Relaxed structures: Pnma Cs2S(100) on F-43m GaP(100)

1 cell of Cs2S(100) on 4 of GaP(100), with [010] along [001]; the film is strained by +4.4% and +1.5% in the plane and −3.4% along its normal. The learned potential PET-MAD placed the film on the substrate, for up to three pairs of terminations. DFT then relaxed up to 6 Å on each side of the interface, with the rest of the substrate held and the rest of the film rigid, and the same atoms of each slab alone.

The interface (20 Cs, 28 Ga, 28 P and 10 S atoms), relaxed in r2SCAN+rVV10:
86
Lattice="3.8427 3.8427 0 -7.6854 7.6854 0 0 0 51.84" pbc="T T F"
Ga 1.922 1.923 6.527
Ga -1.921 5.766 6.527
P -1.916 3.591 6.658
P 1.925 4.096 6.658
P -5.759 7.434 6.658
P -1.918 7.939 6.658
Ga -3.838 3.842 8.105
Ga 0.003 3.841 8.106
Ga -7.681 7.685 8.105
Ga -3.84 7.684 8.106
P 0.007 1.92 9.49
P -3.836 5.762 9.49
P -0.002 5.763 9.489
P -3.845 9.605 9.489
Ga -1.92 1.922 10.837
Ga -5.763 5.765 10.837
Ga -1.917 5.763 10.845
Ga -5.759 9.606 10.845
P -1.921 3.843 12.198
P 1.921 3.843 12.198
P -5.764 7.685 12.198
P -1.921 7.685 12.198
Ga 0 0 13.556
Ga -3.843 3.843 13.556
Ga 0 3.843 13.556
Ga -3.843 7.685 13.556
P 0 1.921 14.915
P -3.843 5.764 14.915
P 0 5.764 14.915
P -3.843 9.607 14.915
Ga -1.921 1.921 16.274
Ga 1.921 1.921 16.274
Ga -5.764 5.764 16.274
Ga -1.921 5.764 16.274
P -1.921 3.843 17.632
P 1.921 3.843 17.632
P -5.764 7.685 17.632
P -1.921 7.685 17.632
Ga -0.003 0.021 18.992
Ga 0.001 3.826 18.997
Ga -3.841 7.675 18.99
Ga 0 7.682 18.988
P 0.033 5.762 20.326
P -3.875 9.61 20.332
P -0.045 1.918 20.374
P -3.798 5.756 20.366
Ga 1.878 2.001 21.716
Ga -1.816 5.675 21.735
Ga -1.937 9.598 21.651
Ga 1.876 5.772 21.794
Ga -3.814 7.537 23.141
P -5.984 7.693 23.111
P -1.65 7.695 23.106
P -2.04 3.85 23.208
P 2.022 3.852 23.164
Ga 0.002 3.426 24.218
Cs -3.953 10.199 25.661
Cs 0.041 6.574 25.897
S 0.031 2.842 26.412
S -2.007 8.374 27.766
Cs -5.29 7.803 28.164
Cs 2.122 4.452 29.023
Cs -2.383 5.058 28.966
Cs -2.186 8.653 30.973
S 0.249 6.223 31.322
S -5.514 8.146 31.498
Cs -0.25 2.876 32.195
Cs -3.35 5.968 33.269
Cs -4.104 10.571 33.639
Cs 0.475 5.975 34.718
S -1.944 8.394 35.411
S -0.027 2.628 35.592
Cs -5.289 7.897 36.286
Cs -2.184 4.806 37.363
Cs 2.411 4.046 37.733
Cs -2.169 8.641 38.808
S 0.249 6.223 39.504
S -5.514 8.146 39.68
Cs -0.244 2.87 40.279
Cs -3.403 6.032 41.54
Cs -4.123 10.61 41.988
Cs 0.607 5.855 42.894
S -0.045 2.656 43.661
S -1.908 8.367 43.931
Cs -5.506 8.14 44.905
Cs -2.412 5.032 45.29

The strained slab of Pnma Cs2S(100) alone (20 Cs and 10 S atoms), relaxed in r2SCAN+rVV10:
30
Lattice="3.8427 3.8427 0 -7.6854 7.6854 0 0 0 33.6" pbc="T T F"
Cs -4.229 10.692 7.085
Cs 0.374 6.085 7.512
S 0.12 2.499 8.374
S -1.883 8.339 8.633
Cs -5.072 7.686 9.417
Cs -2.134 4.752 10.334
Cs 2.443 4.017 10.793
Cs -2.098 8.555 12.004
S 0.317 6.139 12.617
S -5.446 8.062 12.793
Cs -0.182 2.793 13.49
Cs -3.281 5.885 14.565
Cs -4.035 10.488 14.934
Cs 0.543 5.892 16.013
S -1.876 8.31 16.706
S 0.041 2.544 16.887
Cs -5.221 7.814 17.581
Cs -2.116 4.722 18.658
Cs 2.479 3.963 19.028
Cs -2.101 8.557 20.103
S 0.317 6.139 20.799
S -5.446 8.062 20.975
Cs -0.176 2.787 21.575
Cs -3.335 5.949 22.835
Cs -4.055 10.526 23.283
Cs 0.675 5.772 24.189
S 0.023 2.572 24.956
S -1.84 8.284 25.227
Cs -5.438 8.056 26.2
Cs -2.344 4.949 26.585

The interface (20 Cs, 28 Ga, 28 P and 10 S atoms), relaxed in r2SCAN+rVV10:
86
Lattice="3.8427 3.8427 0 -7.6854 7.6854 0 0 0 53.76" pbc="T T F"
Ga 1.922 1.923 6.895
Ga -1.921 5.766 6.895
P -1.916 3.591 7.025
P 1.925 4.096 7.025
P -5.759 7.434 7.025
P -1.918 7.939 7.025
Ga -3.838 3.842 8.472
Ga 0.003 3.841 8.473
Ga -7.681 7.685 8.472
Ga -3.84 7.684 8.473
P 0.007 1.92 9.857
P -3.836 5.762 9.857
P -0.002 5.763 9.856
P -3.845 9.605 9.856
Ga -1.92 1.922 11.204
Ga -5.763 5.765 11.204
Ga -1.917 5.763 11.212
Ga -5.759 9.606 11.212
P -1.921 3.843 12.565
P 1.921 3.843 12.565
P -5.764 7.685 12.565
P -1.921 7.685 12.565
Ga 0 0 13.924
Ga -3.843 3.843 13.924
Ga 0 3.843 13.924
Ga -3.843 7.685 13.924
P 0 1.921 15.282
P -3.843 5.764 15.282
P 0 5.764 15.282
P -3.843 9.607 15.282
Ga -1.921 1.921 16.641
Ga 1.921 1.921 16.641
Ga -5.764 5.764 16.641
Ga -1.921 5.764 16.641
P -1.921 3.843 17.999
P 1.921 3.843 17.999
P -5.764 7.685 17.999
P -1.921 7.685 17.999
Ga 0.001 3.845 19.353
Ga -3.842 7.678 19.357
Ga -0.003 7.686 19.361
Ga -3.843 11.519 19.358
P 0.005 1.921 20.708
P -3.855 5.763 20.729
P -0.016 5.762 20.724
P -3.833 9.594 20.721
Ga -1.919 1.921 22.082
Ga -1.945 5.768 22.119
Ga -5.756 9.58 22.09
Ga -1.926 9.596 22.127
P 2.181 3.83 23.509
P -2.179 3.826 23.567
Ga 0.004 3.87 23.616
P -6.024 7.681 23.564
P -1.669 7.677 23.576
Ga -3.847 7.678 23.833
Cs -0.291 1.562 26.466
Cs -0.633 5.982 26.952
S 2.044 3.15 28.303
S -3.388 4.869 28.537
Cs -5.827 7.222 28.962
Cs -1.303 2.732 30.155
Cs -2.026 7.305 30.578
Cs 2.505 2.747 31.636
S 0.099 5.16 32.348
S -5.663 7.082 32.524
Cs -3.247 4.661 33.221
Cs -0.156 1.561 34.296
Cs -3.238 8.493 34.665
Cs -0.148 5.386 35.744
S 2.27 2.967 36.437
S -3.496 4.883 36.619
Cs -5.912 7.307 37.312
Cs -1.318 2.727 38.389
Cs -2.077 7.322 38.759
Cs 2.517 2.741 39.834
S 0.099 5.16 40.53
S -5.663 7.082 40.706
Cs -3.262 4.676 41.469
Cs -0.176 1.589 42.33
Cs -3.178 8.447 42.785
Cs 0.005 5.255 44.069
S 2.386 2.865 44.323
S -3.638 5.027 44.891
Cs -6.235 7.647 45.599
Cs -2.076 7.316 46.717

The strained slab of Pnma Cs2S(100) alone (20 Cs and 10 S atoms), relaxed in r2SCAN+rVV10:
30
Lattice="3.8427 3.8427 0 -7.6854 7.6854 0 0 0 33.6" pbc="T T F"
Cs -0.231 1.57 6.688
Cs -0.505 5.701 7.726
S 2.053 3.13 8.432
S -3.428 4.782 8.931
Cs -5.816 7.172 9.299
Cs -1.319 2.683 10.547
Cs -2.109 7.309 10.974
Cs 2.477 2.728 11.873
S 0.072 5.135 12.628
S -5.691 7.058 12.804
Cs -3.275 4.636 13.501
Cs -0.183 1.537 14.576
Cs -3.265 8.468 14.945
Cs -0.176 5.362 16.024
S 2.243 2.942 16.717
S -3.523 4.859 16.898
Cs -5.939 7.283 17.592
Cs -1.345 2.702 18.669
Cs -2.105 7.297 19.039
Cs 2.49 2.717 20.114
S 0.072 5.135 20.81
S -5.691 7.058 20.986
Cs -3.289 4.652 21.749
Cs -0.203 1.564 22.61
Cs -3.205 8.423 23.064
Cs -0.022 5.231 24.349
S 2.359 2.841 24.603
S -3.665 5.002 25.171
Cs -6.262 7.623 25.878
Cs -2.103 7.291 26.997

The interface (20 Cs, 28 Ga, 28 P and 10 S atoms), relaxed in r2SCAN+rVV10:
86
Lattice="3.8427 3.8427 0 -7.6854 7.6854 0 0 0 56" pbc="T T F"
P -1.919 3.831 7.002
P -5.761 7.674 7.002
Ga -3.376 3.841 8.695
Ga -0.467 3.842 8.699
Ga -7.219 7.684 8.695
Ga -4.31 7.685 8.699
P 0.002 1.92 9.977
P -3.841 5.763 9.977
P 0 5.765 9.977
P -3.843 9.608 9.977
Ga 1.923 1.947 11.357
Ga 1.922 5.737 11.355
Ga -1.92 5.79 11.357
Ga -1.92 9.58 11.355
P -1.922 3.842 12.699
P 1.921 3.842 12.726
P -5.765 7.684 12.699
P -1.922 7.685 12.726
Ga 0 0 14.065
Ga -3.843 3.843 14.065
Ga 0 3.843 14.065
Ga -3.843 7.685 14.065
P 0 1.921 15.424
P -3.843 5.764 15.424
P 0 5.764 15.424
P -3.843 9.607 15.424
Ga -1.921 1.921 16.782
Ga 1.921 1.921 16.782
Ga -5.764 5.764 16.782
Ga -1.921 5.764 16.782
P -1.921 3.843 18.141
P 1.921 3.843 18.141
P -5.764 7.685 18.141
P -1.921 7.685 18.141
Ga 0 0 19.5
Ga -3.843 3.843 19.5
Ga 0 3.843 19.5
Ga -3.843 7.685 19.5
P -0.004 5.763 20.846
P -3.841 9.607 20.847
P 0.006 1.913 20.876
P -3.842 5.774 20.874
Ga -1.903 5.778 22.224
Ga 1.901 5.755 22.211
Ga -5.737 9.593 22.227
Ga -1.941 9.623 22.22
P -1.936 3.839 23.565
P 1.913 3.827 23.593
P -5.755 7.683 23.636
P -1.911 7.717 23.599
Ga -0.025 0.53 24.843
Ga -0.033 3.392 24.844
Ga -3.826 4.299 24.885
Ga -3.801 7.171 24.873
P -0.265 1.966 26.564
P -3.469 5.737 26.571
Cs -5.886 7.528 28.542
Cs 1.432 4.122 29.202
S -3.608 9.104 30.51
S -1.322 3.047 30.914
Cs -3.719 5.437 30.894
Cs 0.833 0.903 32.333
Cs 0.013 5.56 32.832
Cs -3.054 8.632 33.79
S 2.213 3.366 34.529
S -3.55 5.288 34.705
Cs -1.134 2.867 35.402
Cs -5.727 7.453 36.477
Cs -1.124 6.699 36.846
Cs 1.965 3.592 37.925
S -3.301 8.858 38.618
S -1.382 3.09 38.799
Cs -3.798 5.513 39.493
Cs 0.796 0.933 40.57
Cs 0.036 5.528 40.94
Cs -3.055 8.633 42.015
S 2.213 3.366 42.711
S -3.55 5.288 42.887
Cs -1.148 2.882 43.65
Cs -5.748 7.48 44.511
Cs -1.064 6.653 44.965
Cs 2.119 3.461 46.25
S -3.186 8.757 46.504
S -1.524 3.233 47.072
Cs -4.121 5.854 47.779
Cs 0.038 5.522 48.898
